Relaxed structures from a DFT study of the Σ51 (772)[1-10] symmetric tilt grain boundary in bcc Ta

They can include metastable forms and reference structures, such as a clean host or a free molecule. Learned potentials proposed many of the starting structures, and made any amorphous part.

One form of the boundary (Ta154), relaxed in r2SCAN:
154
Lattice="9.3474 0 0 0 11.8006 0 0 0 25.42" pbc="T T T"
Ta 8.171 11.794 0.043
Ta 3.497 0.007 0.066
Ta 1.17 10.214 0.397
Ta 5.827 10.19 0.354
Ta 3.492 8.572 0.712
Ta 8.172 8.579 0.69
Ta 5.827 6.923 1.016
Ta 1.157 6.894 1.113
Ta 3.505 5.294 1.329
Ta 8.157 5.299 1.327
Ta 5.825 3.691 1.614
Ta 1.169 3.681 1.704
Ta 3.491 2.003 2.013
Ta 8.18 2.026 2.012
Ta 5.855 0.419 2.328
Ta 1.143 0.485 2.393
Ta 8.175 10.734 2.719
Ta 3.494 10.765 2.745
Ta 5.822 9.15 2.918
Ta 1.175 9.19 2.942
Ta 3.497 7.431 3.205
Ta 8.177 7.474 3.175
Ta 5.819 5.721 3.667
Ta 3.555 3.956 3.895
Ta 8.063 4.002 3.851
Ta 1.139 5.477 4.002
Ta 5.874 2.298 4.191
Ta 1.081 2.427 4.377
Ta 8.164 0.988 5.078
Ta 1.171 11.21 5.143
Ta 8.167 9.596 5.215
Ta 5.825 11.215 5.184
Ta 1.187 8.022 5.29
Ta 5.806 8.056 5.299
Ta 3.511 9.617 5.25
Ta 3.517 1.219 5.439
Ta 8.098 6.237 5.539
Ta 3.565 6.157 5.612
Ta 5.351 3.711 6.334
Ta 2.337 3.755 6.41
Ta 8.67 3.711 6.486
Ta 1.109 6.157 7.207
Ta 5.923 6.237 7.28
Ta 1.157 1.219 7.38
Ta 3.487 8.022 7.53
Ta 8.215 8.056 7.52
Ta 1.163 9.617 7.569
Ta 5.854 9.596 7.604
Ta 8.196 11.215 7.635
Ta 5.857 0.988 7.741
Ta 3.502 11.21 7.676
Ta 3.592 2.427 8.443
Ta 8.147 2.298 8.629
Ta 3.534 5.477 8.817
Ta 1.119 3.956 8.924
Ta 5.958 4.002 8.968
Ta 8.202 5.721 9.152
Ta 1.177 7.431 9.614
Ta 5.844 7.474 9.644
Ta 8.199 9.15 9.902
Ta 3.498 9.19 9.877
Ta 5.846 10.734 10.1
Ta 1.18 10.765 10.074
Ta 3.531 0.485 10.426
Ta 8.166 0.419 10.492
Ta 1.182 2.003 10.806
Ta 5.841 2.026 10.807
Ta 3.504 3.681 11.116
Ta 8.197 3.691 11.205
Ta 1.169 5.294 11.49
Ta 5.864 5.299 11.492
Ta 3.516 6.894 11.706
Ta 8.194 6.923 11.803
Ta 1.181 8.572 12.107
Ta 5.849 8.579 12.129
Ta 3.504 10.214 12.423
Ta 8.194 10.19 12.465
Ta 1.176 0.007 12.753
Ta 5.85 11.794 12.776
Ta 3.52 1.61 13.064
Ta 8.178 1.587 13.107
Ta 1.175 3.222 13.4
Ta 5.855 3.229 13.422
Ta 3.521 4.878 13.726
Ta 8.19 4.907 13.823
Ta 1.19 6.501 14.037
Ta 5.843 6.507 14.039
Ta 3.523 8.109 14.324
Ta 8.178 8.12 14.414
Ta 1.168 9.774 14.722
Ta 5.856 9.797 14.723
Ta 3.492 11.382 15.038
Ta 8.205 11.315 15.104
Ta 1.173 1.067 15.429
Ta 5.853 1.036 15.455
Ta 3.525 2.651 15.628
Ta 8.172 2.61 15.652
Ta 1.17 4.326 15.885
Ta 5.85 4.369 15.915
Ta 3.529 6.079 16.377
Ta 1.284 7.799 16.561
Ta 5.793 7.844 16.605
Ta 8.208 6.324 16.712
Ta 3.473 9.503 16.901
Ta 8.266 9.373 17.087
Ta 1.183 10.813 17.788
Ta 3.523 0.586 17.894
Ta 8.176 0.59 17.853
Ta 1.181 2.205 17.925
Ta 5.837 2.183 17.96
Ta 3.541 3.745 18.009
Ta 8.161 3.779 18
Ta 5.831 10.581 18.149
Ta 1.249 5.563 18.249
Ta 5.782 5.643 18.322
Ta 3.996 8.089 19.044
Ta 7.011 8.046 19.12
Ta 0.677 8.089 19.196
Ta 8.239 5.643 19.917
Ta 3.425 5.563 19.99
Ta 8.191 10.581 20.091
Ta 1.133 3.745 20.23
Ta 5.86 3.779 20.24
Ta 1.151 0.586 20.345
Ta 3.493 2.205 20.314
Ta 8.185 2.183 20.279
Ta 5.845 0.59 20.386
Ta 3.49 10.813 20.451
Ta 5.755 9.373 21.153
Ta 1.201 9.503 21.339
Ta 5.813 6.324 21.527
Ta 8.228 7.844 21.634
Ta 3.39 7.799 21.678
Ta 1.145 6.079 21.862
Ta 8.171 4.369 22.324
Ta 3.504 4.326 22.354
Ta 5.849 2.61 22.587
Ta 1.148 2.651 22.612
Ta 8.168 1.036 22.784
Ta 3.501 1.067 22.81
Ta 5.816 11.315 23.136
Ta 1.182 11.382 23.202
Ta 3.506 9.774 23.517
Ta 8.165 9.797 23.516
Ta 5.843 8.12 23.826
Ta 1.151 8.109 23.915
Ta 3.484 6.501 24.202
Ta 8.178 6.507 24.2
Ta 5.831 4.907 24.416
Ta 1.153 4.878 24.513
Ta 3.499 3.222 24.839
Ta 8.166 3.229 24.817
Ta 5.843 1.587 25.133
Ta 1.154 1.61 25.175

One form of the boundary (Ta154), relaxed in r2SCAN:
154
Lattice="9.3474 0 0 0 11.8006 0 0 0 25.42" pbc="T T T"
Ta 1.17 7.487 0.028
Ta 5.827 7.511 0.07
Ta 3.497 5.894 0.358
Ta 8.171 5.907 0.382
Ta 1.154 4.29 0.67
Ta 5.843 4.314 0.712
Ta 3.498 2.678 1.005
Ta 8.166 2.671 1.027
Ta 1.153 1.022 1.331
Ta 5.831 0.994 1.428
Ta 3.484 11.2 1.642
Ta 8.178 11.194 1.645
Ta 1.151 9.592 1.93
Ta 5.843 9.581 2.019
Ta 3.506 7.926 2.327
Ta 8.165 7.904 2.328
Ta 1.182 6.319 2.643
Ta 5.816 6.386 2.709
Ta 3.501 4.833 3.034
Ta 8.168 4.864 3.061
Ta 1.148 3.25 3.233
Ta 5.849 3.29 3.257
Ta 8.171 1.531 3.52
Ta 3.503 1.574 3.49
Ta 1.145 11.622 3.983
Ta 3.39 9.902 4.166
Ta 8.228 9.857 4.211
Ta 5.813 11.377 4.317
Ta 1.201 8.198 4.506
Ta 5.755 8.328 4.692
Ta 3.49 6.888 5.393
Ta 3.493 3.696 5.53
Ta 1.151 5.315 5.499
Ta 5.845 5.31 5.459
Ta 5.86 2.122 5.605
Ta 1.133 2.155 5.615
Ta 8.185 3.717 5.566
Ta 8.191 7.12 5.754
Ta 3.425 0.337 5.855
Ta 8.239 0.257 5.927
Ta 0.677 9.612 6.649
Ta 7.011 9.655 6.725
Ta 3.996 9.612 6.801
Ta 5.782 0.257 7.523
Ta 1.249 0.337 7.595
Ta 5.831 7.12 7.696
Ta 8.161 2.122 7.845
Ta 3.541 2.155 7.835
Ta 1.181 3.696 7.92
Ta 5.837 3.717 7.884
Ta 3.523 5.315 7.951
Ta 8.176 5.31 7.991
Ta 1.183 6.888 8.056
Ta 8.266 8.328 8.758
Ta 3.473 8.198 8.944
Ta 8.208 11.377 9.133
Ta 5.793 9.857 9.239
Ta 1.284 9.902 9.284
Ta 3.529 11.622 9.467
Ta 5.851 1.531 9.93
Ta 1.17 1.574 9.96
Ta 3.525 3.25 10.217
Ta 8.172 3.29 10.193
Ta 1.173 4.833 10.416
Ta 5.853 4.864 10.389
Ta 8.205 6.386 10.741
Ta 3.492 6.319 10.807
Ta 1.168 7.926 11.123
Ta 5.856 7.904 11.122
Ta 8.178 9.581 11.431
Ta 3.523 9.592 11.52
Ta 1.19 11.2 11.808
Ta 5.843 11.194 11.805
Ta 8.19 0.994 12.022
Ta 3.521 1.022 12.119
Ta 1.175 2.678 12.444
Ta 5.855 2.671 12.423
Ta 8.178 4.314 12.738
Ta 3.52 4.29 12.78
Ta 1.177 5.894 13.092
Ta 5.85 5.907 13.068
Ta 3.504 7.487 13.422
Ta 8.194 7.511 13.38
Ta 1.181 9.129 13.737
Ta 5.849 9.122 13.715
Ta 8.194 10.778 14.041
Ta 3.516 10.807 14.138
Ta 1.169 0.606 14.355
Ta 5.864 0.601 14.352
Ta 8.197 2.209 14.64
Ta 3.505 2.219 14.729
Ta 1.182 3.897 15.038
Ta 5.841 3.874 15.037
Ta 3.531 5.415 15.419
Ta 8.166 5.481 15.353
Ta 5.847 6.967 15.744
Ta 1.18 6.936 15.771
Ta 8.199 8.551 15.943
Ta 3.498 8.511 15.967
Ta 5.844 10.226 16.2
Ta 1.177 10.269 16.23
Ta 8.202 0.179 16.693
Ta 1.119 1.944 16.921
Ta 5.958 1.898 16.876
Ta 3.534 0.423 17.027
Ta 8.147 3.603 17.216
Ta 3.593 3.473 17.402
Ta 5.857 4.912 18.103
Ta 3.502 6.491 18.169
Ta 8.196 6.486 18.209
Ta 5.855 8.105 18.24
Ta 1.163 8.084 18.276
Ta 8.215 9.645 18.325
Ta 3.487 9.679 18.315
Ta 1.157 4.681 18.464
Ta 1.109 11.543 18.637
Ta 5.923 11.464 18.565
Ta 2.337 2.146 19.435
Ta 8.67 2.189 19.359
Ta 5.351 2.189 19.511
Ta 3.565 11.543 20.233
Ta 8.098 11.464 20.305
Ta 3.517 4.681 20.406
Ta 5.806 9.645 20.545
Ta 3.511 8.084 20.594
Ta 8.167 8.105 20.63
Ta 1.187 9.679 20.555
Ta 1.171 6.491 20.701
Ta 5.825 6.486 20.661
Ta 8.164 4.912 20.766
Ta 1.081 3.473 21.468
Ta 5.874 3.603 21.654
Ta 1.139 0.423 21.843
Ta 3.555 1.944 21.949
Ta 8.063 1.898 21.994
Ta 5.819 0.179 22.177
Ta 3.497 10.269 22.64
Ta 8.177 10.226 22.67
Ta 1.175 8.511 22.903
Ta 5.822 8.551 22.927
Ta 3.494 6.936 23.099
Ta 8.175 6.967 23.126
Ta 1.143 5.415 23.451
Ta 5.855 5.481 23.517
Ta 3.491 3.897 23.832
Ta 8.18 3.874 23.833
Ta 1.169 2.219 24.141
Ta 5.825 2.209 24.23
Ta 3.505 0.606 24.515
Ta 8.157 0.601 24.518
Ta 1.157 10.807 24.732
Ta 5.827 10.778 24.829
Ta 3.492 9.129 25.133
Ta 8.172 9.122 25.155

One form of the boundary (Ta162), relaxed in r2SCAN:
162
Lattice="9.3474 0 0 4.6737 11.8006 0 0 0 26.7222" pbc="T T T"
Ta 5.855 8.133 0.268
Ta 10.529 8.127 0.276
Ta 8.188 6.513 0.546
Ta 3.522 6.494 0.583
Ta 5.867 4.844 0.92
Ta 10.517 4.835 0.927
Ta 3.52 3.198 1.199
Ta 8.19 3.214 1.249
Ta 1.174 1.611 1.54
Ta 5.858 1.61 1.57
Ta 8.187 11.795 1.845
Ta 8.187 0.005 1.911
Ta 5.858 10.19 2.186
Ta 10.522 10.189 2.216
Ta 8.19 8.586 2.507
Ta 3.52 8.603 2.557
Ta 5.867 6.957 2.836
Ta 10.517 6.966 2.829
Ta 3.522 5.306 3.173
Ta 8.188 5.288 3.211
Ta 5.855 3.668 3.488
Ta 10.529 3.673 3.48
Ta 3.533 2.057 3.779
Ta 8.174 2.049 3.855
Ta 1.168 0.416 4.183
Ta 5.859 0.377 4.207
Ta 8.159 10.613 4.49
Ta 12.892 10.669 4.56
Ta 5.847 9.115 4.864
Ta 10.533 9.151 4.891
Ta 3.513 7.535 5.074
Ta 8.189 7.561 5.09
Ta 5.856 5.81 5.345
Ta 10.518 5.871 5.314
Ta 3.529 4.115 5.809
Ta 1.273 2.398 6.001
Ta 5.793 2.362 6.058
Ta 8.206 3.881 6.125
Ta 3.47 0.693 6.347
Ta 8.26 0.817 6.527
Ta 5.854 11.169 7.225
Ta 8.191 9.588 7.338
Ta 12.853 9.606 7.287
Ta 8.17 6.403 7.431
Ta 5.852 7.982 7.374
Ta 10.515 8.005 7.392
Ta 3.534 6.451 7.455
Ta 10.501 11.419 7.592
Ta 10.6 4.63 7.681
Ta 5.778 4.555 7.764
Ta 3.994 2.103 8.492
Ta 10.028 2.103 8.626
Ta 7.011 2.152 8.559
Ta 3.421 4.63 9.436
Ta 8.243 4.555 9.353
Ta 12.868 11.419 9.525
Ta 5.852 6.403 9.687
Ta 10.488 6.451 9.663
Ta 3.506 8.005 9.726
Ta 8.169 7.982 9.743
Ta 5.83 9.588 9.78
Ta 10.516 9.606 9.83
Ta 8.167 11.169 9.893
Ta 5.761 0.817 10.591
Ta 1.204 0.693 10.77
Ta 5.815 3.881 10.993
Ta 3.4 2.398 11.116
Ta 8.228 2.362 11.059
Ta 10.492 4.115 11.309
Ta 8.165 5.81 11.773
Ta 3.503 5.871 11.803
Ta 10.508 7.535 12.043
Ta 5.832 7.561 12.027
Ta 12.835 9.151 12.226
Ta 8.174 9.115 12.253
Ta 5.862 10.613 12.627
Ta 10.476 10.669 12.557
Ta 3.506 0.416 12.935
Ta 8.162 0.377 12.91
Ta 5.848 2.049 13.262
Ta 1.141 2.057 13.338
Ta 3.492 3.673 13.637
Ta 8.167 3.668 13.629
Ta 5.833 5.288 13.907
Ta 10.499 5.306 13.945
Ta 3.505 6.966 14.288
Ta 8.155 6.957 14.281
Ta 5.831 8.586 14.61
Ta 10.501 8.603 14.56
Ta 8.163 10.19 14.931
Ta 12.847 10.189 14.902
Ta 5.834 0.005 15.206
Ta 5.834 11.795 15.273
Ta 8.163 1.61 15.547
Ta 3.499 1.611 15.577
Ta 5.831 3.214 15.868
Ta 10.501 3.198 15.918
Ta 3.505 4.835 16.191
Ta 8.155 4.844 16.197
Ta 10.499 6.494 16.534
Ta 5.833 6.513 16.572
Ta 3.492 8.127 16.841
Ta 8.167 8.133 16.85
Ta 10.488 9.744 17.14
Ta 5.848 9.751 17.216
Ta 12.853 11.385 17.544
Ta 8.162 11.423 17.568
Ta 1.129 1.132 17.921
Ta 5.862 1.188 17.851
Ta 8.174 2.685 18.225
Ta 3.488 2.649 18.252
Ta 10.508 4.265 18.436
Ta 5.832 4.239 18.451
Ta 3.503 5.93 18.675
Ta 8.165 5.99 18.706
Ta 10.492 7.685 19.17
Ta 8.228 9.439 19.419
Ta 12.748 9.403 19.362
Ta 5.815 7.92 19.486
Ta 10.551 11.107 19.708
Ta 5.761 10.983 19.888
Ta 8.167 0.631 20.586
Ta 1.168 2.194 20.648
Ta 5.83 2.213 20.699
Ta 8.169 3.819 20.735
Ta 3.506 3.796 20.753
Ta 10.488 5.349 20.816
Ta 5.852 5.397 20.792
Ta 3.52 0.382 20.953
Ta 3.421 7.17 21.042
Ta 8.243 7.245 21.126
Ta 7.011 9.649 21.92
Ta 10.028 9.697 21.853
Ta 3.994 9.697 21.987
Ta 5.778 7.245 22.714
Ta 10.6 7.17 22.797
Ta 1.153 0.382 22.887
Ta 3.534 5.349 23.024
Ta 8.17 5.397 23.048
Ta 8.191 2.213 23.141
Ta 5.852 3.819 23.104
Ta 10.515 3.796 23.087
Ta 3.506 2.194 23.191
Ta 5.854 0.631 23.254
Ta 8.26 10.983 23.952
Ta 12.818 11.107 24.131
Ta 8.206 7.92 24.354
Ta 5.793 9.439 24.42
Ta 10.621 9.403 24.477
Ta 3.529 7.685 24.67
Ta 5.856 5.99 25.134
Ta 10.518 5.93 25.165
Ta 8.189 4.239 25.388
Ta 3.513 4.265 25.404
Ta 1.186 2.649 25.587
Ta 5.847 2.685 25.614
Ta 3.545 1.132 25.918
Ta 8.159 1.188 25.988
Ta 5.859 11.423 26.271
Ta 10.516 11.385 26.296
Ta 8.174 9.751 26.623
Ta 12.88 9.744 26.699

One form of the boundary (Ta80), relaxed in r2SCAN:
80
Lattice="4.6737 0 0 0 11.8006 0 0 0 26.3748" pbc="T T T"
Ta 0 9.068 0.001
Ta 2.337 7.396 0.446
Ta 0 5.811 0.803
Ta 2.337 4.253 1.105
Ta 0 2.641 1.319
Ta 2.337 1.047 1.49
Ta 0 11.177 1.877
Ta 2.337 9.493 2.188
Ta 0 7.974 2.618
Ta 2.337 6.283 3.263
Ta 0 4.597 3.538
Ta 2.337 2.995 3.624
Ta 0 1.35 3.84
Ta 2.337 11.478 3.855
Ta 0 10.331 4.89
Ta 0 7.102 5.039
Ta 2.337 8.802 4.959
Ta 2.337 1.202 5.914
Ta 0 2.901 5.994
Ta 2.337 4.43 6.063
Ta 0 5.578 7.098
Ta 2.337 7.251 7.113
Ta 0 8.895 7.329
Ta 2.337 10.498 7.415
Ta 0 0.383 7.69
Ta 2.337 2.073 8.335
Ta 0 3.593 8.765
Ta 2.337 5.277 9.077
Ta 0 6.947 9.463
Ta 2.337 8.542 9.634
Ta 0 10.153 9.848
Ta 2.337 11.711 10.151
Ta 0 1.496 10.507
Ta 2.337 3.167 10.952
Ta 0 4.814 11.354
Ta 2.337 6.431 11.67
Ta 0 8.045 11.955
Ta 2.337 9.655 12.186
Ta 0 11.27 12.471
Ta 2.337 1.086 12.787
Ta 0 2.733 13.189
Ta 2.337 4.404 13.633
Ta 0 5.99 13.99
Ta 2.337 7.547 14.293
Ta 0 9.159 14.507
Ta 2.337 10.753 14.677
Ta 0 0.624 15.064
Ta 2.337 2.307 15.375
Ta 0 3.827 15.806
Ta 2.337 5.517 16.451
Ta 0 7.203 16.725
Ta 2.337 8.806 16.811
Ta 2.337 0.323 17.042
Ta 0 10.45 17.027
Ta 0 1.47 18.077
Ta 2.337 2.999 18.146
Ta 0 4.698 18.226
Ta 2.337 10.598 19.101
Ta 0 8.899 19.181
Ta 2.337 7.37 19.251
Ta 2.337 4.55 20.3
Ta 0 6.223 20.286
Ta 0 2.905 20.517
Ta 2.337 1.303 20.603
Ta 0 11.417 20.877
Ta 2.337 9.727 21.522
Ta 0 8.207 21.952
Ta 2.337 6.524 22.264
Ta 0 4.853 22.651
Ta 2.337 3.259 22.821
Ta 0 1.647 23.035
Ta 2.337 0.09 23.338
Ta 0 10.305 23.695
Ta 2.337 8.633 24.139
Ta 0 6.987 24.541
Ta 2.337 5.37 24.857
Ta 0 3.755 25.142
Ta 2.337 2.145 25.373
Ta 0 0.53 25.658
Ta 2.337 10.714 25.974

One form of the boundary (Ta82), relaxed in r2SCAN:
82
Lattice="4.6737 0 0 0 11.8006 0 0 0 27.1428" pbc="T T T"
Ta 2.337 8.85 0.008
Ta 0 7.181 0.419
Ta 2.337 5.553 0.767
Ta 0 3.988 1.067
Ta 2.337 2.409 1.321
Ta 0 0.795 1.571
Ta 2.337 10.982 1.82
Ta 0 9.326 2.235
Ta 2.337 7.647 2.587
Ta 0 6.043 3.117
Ta 2.337 4.423 3.466
Ta 0 2.821 3.665
Ta 2.337 1.226 3.828
Ta 0 11.388 4.163
Ta 2.337 9.688 4.311
Ta 0 8.396 4.985
Ta 2.337 6.759 5.196
Ta 0 4.748 5.803
Ta 0 1.413 6.14
Ta 2.337 2.997 6.106
Ta 2.337 11.451 6.168
Ta 2.337 5.55 7.42
Ta 0 7.313 7.448
Ta 2.337 8.898 7.482
Ta 0 10.648 7.785
Ta 2.337 0.858 8.393
Ta 0 2.496 8.603
Ta 2.337 3.787 9.277
Ta 0 5.487 9.425
Ta 2.337 7.126 9.76
Ta 0 8.721 9.924
Ta 2.337 10.324 10.122
Ta 0 0.143 10.471
Ta 2.337 1.747 11.002
Ta 0 3.426 11.353
Ta 2.337 5.082 11.768
Ta 0 6.695 12.018
Ta 2.337 8.31 12.267
Ta 0 9.888 12.521
Ta 2.337 11.453 12.822
Ta 0 1.281 13.169
Ta 2.337 2.95 13.58
Ta 0 4.619 13.99
Ta 2.337 6.247 14.338
Ta 0 7.813 14.638
Ta 2.337 9.391 14.892
Ta 0 11.005 15.142
Ta 2.337 0.819 15.391
Ta 0 2.474 15.806
Ta 2.337 4.153 16.158
Ta 0 5.757 16.688
Ta 2.337 7.377 17.038
Ta 0 8.98 17.236
Ta 2.337 10.575 17.399
Ta 0 0.413 17.734
Ta 2.337 2.113 17.883
Ta 0 3.404 18.557
Ta 2.337 5.042 18.767
Ta 0 7.053 19.375
Ta 2.337 0.35 19.739
Ta 2.337 8.803 19.678
Ta 0 10.388 19.711
Ta 0 4.488 21.02
Ta 2.337 6.25 20.992
Ta 2.337 2.903 21.053
Ta 0 1.153 21.356
Ta 2.337 10.942 21.964
Ta 0 9.305 22.174
Ta 2.337 8.013 22.848
Ta 0 6.313 22.997
Ta 2.337 4.675 23.332
Ta 0 3.079 23.495
Ta 2.337 1.477 23.693
Ta 0 11.657 24.042
Ta 2.337 10.053 24.573
Ta 0 8.374 24.925
Ta 2.337 6.719 25.34
Ta 0 5.105 25.589
Ta 2.337 3.491 25.839
Ta 0 1.912 26.093
Ta 2.337 0.347 26.393
Ta 0 10.52 26.741

One form of the boundary (Ta78), relaxed in r2SCAN:
78
Lattice="4.6737 0 0 0 11.8006 0 0 0 25.8511" pbc="T T T"
Ta 2.337 8.85 0.015
Ta 0 7.206 0.43
Ta 2.337 5.644 0.793
Ta 0 4.033 1.043
Ta 2.337 2.383 1.276
Ta 0 0.77 1.515
Ta 2.337 10.921 1.893
Ta 0 9.259 2.245
Ta 2.337 7.678 2.792
Ta 0 6.059 3.137
Ta 2.337 4.447 3.365
Ta 0 2.84 3.526
Ta 2.337 1.19 3.83
Ta 0 11.286 3.968
Ta 2.337 10.006 4.667
Ta 0 8.367 4.885
Ta 2.337 6.372 5.495
Ta 0 1.255 5.834
Ta 2.337 3.026 5.818
Ta 0 4.615 5.794
Ta 0 7.155 7.121
Ta 2.337 8.926 7.137
Ta 0 10.516 7.161
Ta 2.337 0.472 7.459
Ta 0 2.467 8.07
Ta 2.337 4.105 8.287
Ta 0 5.386 8.987
Ta 2.337 7.09 9.124
Ta 0 8.74 9.429
Ta 2.337 10.347 9.59
Ta 0 0.159 9.818
Ta 2.337 1.777 10.163
Ta 0 3.358 10.71
Ta 2.337 5.021 11.062
Ta 0 6.67 11.44
Ta 2.337 8.284 11.679
Ta 0 9.933 11.911
Ta 2.337 11.545 12.162
Ta 0 1.305 12.525
Ta 2.337 2.95 12.94
Ta 0 4.595 13.355
Ta 2.337 6.156 13.719
Ta 0 7.768 13.969
Ta 2.337 9.417 14.202
Ta 0 11.031 14.44
Ta 2.337 0.88 14.819
Ta 0 2.542 15.17
Ta 2.337 4.123 15.717
Ta 0 5.741 16.062
Ta 2.337 7.353 16.291
Ta 0 8.961 16.452
Ta 2.337 10.611 16.756
Ta 0 0.514 16.894
Ta 2.337 1.795 17.593
Ta 0 3.434 17.81
Ta 2.337 5.428 18.421
Ta 0 7.185 18.719
Ta 2.337 8.775 18.743
Ta 0 10.545 18.759
Ta 0 4.645 20.046
Ta 0 1.285 20.087
Ta 2.337 2.874 20.063
Ta 2.337 11.328 20.385
Ta 0 9.334 20.996
Ta 2.337 7.695 21.213
Ta 0 6.414 21.912
Ta 2.337 4.71 22.05
Ta 0 3.061 22.354
Ta 2.337 1.453 22.515
Ta 0 11.642 22.744
Ta 2.337 10.023 23.089
Ta 0 8.442 23.635
Ta 2.337 6.78 23.987
Ta 0 5.13 24.365
Ta 2.337 3.517 24.604
Ta 0 1.868 24.837
Ta 2.337 0.256 25.087
Ta 0 10.495 25.45

One form of the boundary (Ta160), relaxed in r2SCAN:
160
Lattice="9.3474 0 0 0 11.8006 0 0 0 26.5033" pbc="T T T"
Ta 1.188 9.802 0.039
Ta 5.827 9.788 0.026
Ta 8.183 8.147 0.191
Ta 3.506 8.119 0.279
Ta 1.26 6.502 0.588
Ta 5.757 6.509 0.574
Ta 3.507 5.003 1.091
Ta 1.108 3.542 1.331
Ta 5.905 3.548 1.343
Ta 3.507 1.926 1.43
Ta 8.18 1.919 1.515
Ta 1.16 0.348 1.588
Ta 5.856 0.344 1.598
Ta 8.18 5.501 1.703
Ta 8.181 10.374 1.947
Ta 3.513 10.126 2.039
Ta 0.368 8.019 2.618
Ta 6.641 8.021 2.612
Ta 3.505 7.164 3.128
Ta 1.237 10.462 3.645
Ta 3.505 0.516 3.74
Ta 3.506 3.711 3.675
Ta 1.251 5.407 3.672
Ta 5.765 5.407 3.681
Ta 5.777 10.462 3.656
Ta 1.163 2.105 3.785
Ta 5.85 2.107 3.785
Ta 8.18 0.466 3.915
Ta 8.18 3.716 3.853
Ta 8.181 6.683 4.616
Ta 8.18 9.553 4.93
Ta 1.525 8.092 5.141
Ta 5.487 8.086 5.134
Ta 3.508 10.197 5.481
Ta 3.506 5.466 5.825
Ta 1.153 0.163 5.888
Ta 5.86 0.173 5.899
Ta 3.505 1.849 6.047
Ta 8.183 1.952 6.117
Ta 1.273 3.508 6.192
Ta 5.741 3.503 6.201
Ta 8.182 4.84 6.654
Ta 1.128 6.363 7.068
Ta 5.887 6.355 7.054
Ta 8.182 8.043 7.291
Ta 3.508 8.072 7.343
Ta 1.161 9.704 7.581
Ta 5.853 9.708 7.572
Ta 8.18 11.337 7.777
Ta 3.507 11.442 8.006
Ta 1.176 1.3 8.308
Ta 5.835 1.299 8.331
Ta 3.507 2.955 8.535
Ta 8.178 2.881 8.665
Ta 1.144 4.464 8.992
Ta 5.867 4.453 8.991
Ta 3.507 6.048 9.251
Ta 8.176 6.098 9.292
Ta 1.181 7.707 9.626
Ta 5.828 7.714 9.588
Ta 8.18 9.31 9.842
Ta 3.499 9.305 9.921
Ta 1.163 10.928 10.179
Ta 5.849 10.937 10.2
Ta 8.173 0.769 10.527
Ta 3.509 0.8 10.567
Ta 1.176 2.397 10.87
Ta 5.836 2.389 10.924
Ta 3.479 4.018 11.2
Ta 8.207 4.003 11.249
Ta 5.839 5.631 11.597
Ta 1.175 5.695 11.623
Ta 3.536 7.231 11.887
Ta 8.151 7.235 11.888
Ta 1.165 8.76 12.239
Ta 5.846 8.817 12.172
Ta 8.189 10.4 12.418
Ta 3.492 10.395 12.45
Ta 1.165 0.272 12.725
Ta 5.841 0.293 12.804
Ta 3.521 2.013 13.277
Ta 8.159 1.999 13.29
Ta 1.164 3.654 13.442
Ta 5.841 3.682 13.531
Ta 3.591 5.292 13.826
Ta 8.088 5.299 13.839
Ta 5.841 6.797 14.343
Ta 3.443 8.253 14.595
Ta 8.24 8.259 14.583
Ta 5.84 9.875 14.682
Ta 1.167 9.881 14.766
Ta 3.492 11.457 14.85
Ta 8.188 11.452 14.84
Ta 1.167 6.3 14.955
Ta 1.167 1.426 15.199
Ta 5.834 1.675 15.291
Ta 2.706 3.78 15.864
Ta 8.98 3.782 15.87
Ta 5.843 4.637 16.38
Ta 3.57 1.339 16.908
Ta 8.11 1.339 16.897
Ta 3.582 6.394 16.932
Ta 8.096 6.394 16.924
Ta 5.841 8.09 16.927
Ta 3.498 9.694 17.036
Ta 8.184 9.696 17.036
Ta 5.842 11.285 16.992
Ta 1.167 8.084 17.105
Ta 1.167 11.334 17.167
Ta 1.166 5.118 17.868
Ta 1.168 2.248 18.181
Ta 3.861 3.714 18.386
Ta 7.823 3.708 18.393
Ta 5.84 1.603 18.732
Ta 5.842 6.334 19.077
Ta 8.194 11.638 19.139
Ta 3.487 11.628 19.15
Ta 5.842 9.952 19.299
Ta 8.075 8.293 19.444
Ta 1.164 9.848 19.368
Ta 3.606 8.297 19.453
Ta 1.165 6.961 19.905
Ta 3.46 5.446 20.306
Ta 8.22 5.437 20.32
Ta 1.166 3.757 20.543
Ta 5.84 3.729 20.594
Ta 3.495 2.093 20.823
Ta 8.186 2.097 20.833
Ta 1.168 0.464 21.029
Ta 5.84 0.358 21.257
Ta 3.513 10.502 21.582
Ta 8.171 10.501 21.56
Ta 5.84 8.845 21.787
Ta 1.17 8.92 21.917
Ta 3.481 7.347 22.243
Ta 8.204 7.337 22.243
Ta 1.171 5.703 22.544
Ta 5.84 5.752 22.502
Ta 3.52 4.087 22.84
Ta 8.167 4.094 22.877
Ta 1.167 2.49 23.094
Ta 5.848 2.495 23.172
Ta 8.185 0.873 23.431
Ta 3.499 0.864 23.452
Ta 1.174 11.031 23.778
Ta 5.838 11.001 23.819
Ta 8.171 9.404 24.121
Ta 3.511 9.412 24.175
Ta 1.141 7.798 24.5
Ta 5.868 7.783 24.452
Ta 3.509 6.169 24.849
Ta 8.172 6.106 24.874
Ta 1.197 4.566 25.14
Ta 5.812 4.57 25.139
Ta 3.501 2.983 25.424
Ta 8.183 3.04 25.491
Ta 1.159 1.401 25.67
Ta 5.855 1.406 25.702
Ta 8.183 11.529 25.977
Ta 3.506 11.508 26.056
